Relaxed structures: GaP/Al0.3125Ga0.6875P on Al0.5Ga0.5P(001)

Each layer is strained to the substrate's lattice, and an alloy is one quasirandom cell.

Bulk Al0.3125Ga0.6875P, strained in its (001) plane (5 Al, 11 Ga and 16 P atoms), relaxed in r2SCAN+rVV10:
32
Lattice="7.7061 0 0 0 7.7061 0 0 0 10.8807" pbc="T T T"
Ga 3.853 3.856 0.68
Al 7.704 3.855 0.677
Al 3.855 7.705 0.683
Al 7.705 7.705 0.68
P 1.927 0 2.043
P 1.926 3.853 2.042
P 5.779 3.854 2.042
P 5.78 7.704 2.044
Ga 1.928 1.927 3.407
Al 5.778 1.926 3.404
Ga 1.928 5.779 3.406
Ga 5.778 5.778 3.406
P 0 1.928 4.763
P 3.853 1.927 4.765
P 0 5.778 4.762
P 3.854 5.779 4.763
Ga 0.001 3.855 6.121
Ga 3.852 3.855 6.12
Ga 0.002 7.704 6.12
Ga 3.852 7.704 6.12
P 1.927 3.854 7.477
P 5.779 3.854 7.476
P 1.928 7.705 7.479
P 5.779 7.705 7.477
Al 1.926 1.928 8.836
Ga 5.778 1.928 8.835
Ga 1.927 5.778 8.834
Ga 5.779 5.778 8.836
P 3.853 1.927 10.2
P 7.705 1.926 10.199
P 0.001 5.78 10.197
P 3.852 5.78 10.198

A superlattice of the two layers (9 Al, 39 Ga and 48 P atoms), relaxed in r2SCAN:
96
Lattice="7.706 0 0 0 7.706 0 0 0 32.5867" pbc="T T T"
Ga 0.002 0 0.674
Ga 3.851 0 0.676
Ga 0.002 3.853 0.676
Ga 3.851 3.853 0.676
P 5.78 0 2.03
P 1.926 3.854 2.033
P 5.78 3.853 2.031
P 1.926 7.705 2.033
Ga 1.926 1.926 3.387
Ga 5.78 1.926 3.387
Ga 1.926 5.78 3.389
Ga 5.78 5.78 3.387
P 0 1.926 4.743
P 3.853 1.926 4.743
P 0 5.78 4.744
P 3.853 5.78 4.744
Ga 0 0 6.099
Ga 3.853 0 6.099
Ga 0 3.853 6.099
Ga 3.853 3.853 6.099
P 1.927 0 7.454
P 5.78 0 7.455
P 1.926 3.853 7.455
P 5.78 3.853 7.455
Ga 1.926 1.926 8.81
Ga 5.78 1.926 8.81
Ga 1.926 5.78 8.81
Ga 5.78 5.78 8.81
P 0 1.926 10.166
P 3.853 1.926 10.165
P 0 5.78 10.166
P 3.853 5.78 10.165
Ga 0 0 11.522
Ga 3.853 0 11.52
Ga 0 3.853 11.52
Ga 3.853 3.853 11.52
P 1.928 0 12.876
P 5.778 0 12.877
P 1.927 3.853 12.874
P 5.779 3.853 12.875
Ga 1.928 1.928 14.232
Ga 5.779 1.928 14.232
Ga 1.928 5.778 14.23
Ga 5.779 5.778 14.232
P 0 1.926 15.593
P 3.853 1.926 15.594
P 0.002 5.78 15.591
P 3.852 5.78 15.592
Al 0 3.855 16.948
Ga 3.852 3.855 16.951
Al 0 7.705 16.951
Al 3.853 7.705 16.955
P 1.926 0 18.312
P 5.78 0 18.311
P 1.925 3.853 18.311
P 5.78 3.852 18.31
Ga 1.928 1.928 19.675
Al 5.778 1.926 19.672
Ga 1.928 5.779 19.673
Ga 5.779 5.778 19.672
P -0.001 1.928 21.031
P 3.854 1.926 21.032
P -0.001 5.779 21.029
P 3.854 5.779 21.03
Ga 0.001 3.855 22.388
Ga 3.852 3.855 22.388
Ga 0.002 7.704 22.388
Ga 3.852 7.704 22.387
P 1.928 -0.001 23.747
P 1.927 3.854 23.745
P 5.779 3.854 23.744
P 5.779 7.705 23.745
Al 1.926 1.928 25.104
Ga 5.778 1.928 25.102
Ga 1.928 5.778 25.101
Ga 5.779 5.778 25.104
P 0 1.926 26.465
P 3.852 1.926 26.466
P 0.001 5.78 26.464
P 3.852 5.781 26.464
Al 3.855 -0.001 27.828
Ga 3.853 3.856 27.825
Al 7.704 3.855 27.822
Al 7.705 7.705 27.825
P 1.926 0 29.185
P 1.925 3.853 29.184
P 5.78 3.854 29.186
P 5.78 7.704 29.187
Ga 1.928 1.928 30.548
Al 5.778 1.927 30.545
Ga 1.928 5.779 30.547
Ga 5.778 5.778 30.549
P 0 1.928 31.903
P 3.853 1.927 31.906
P 0.001 5.778 31.905
P 3.852 5.779 31.906
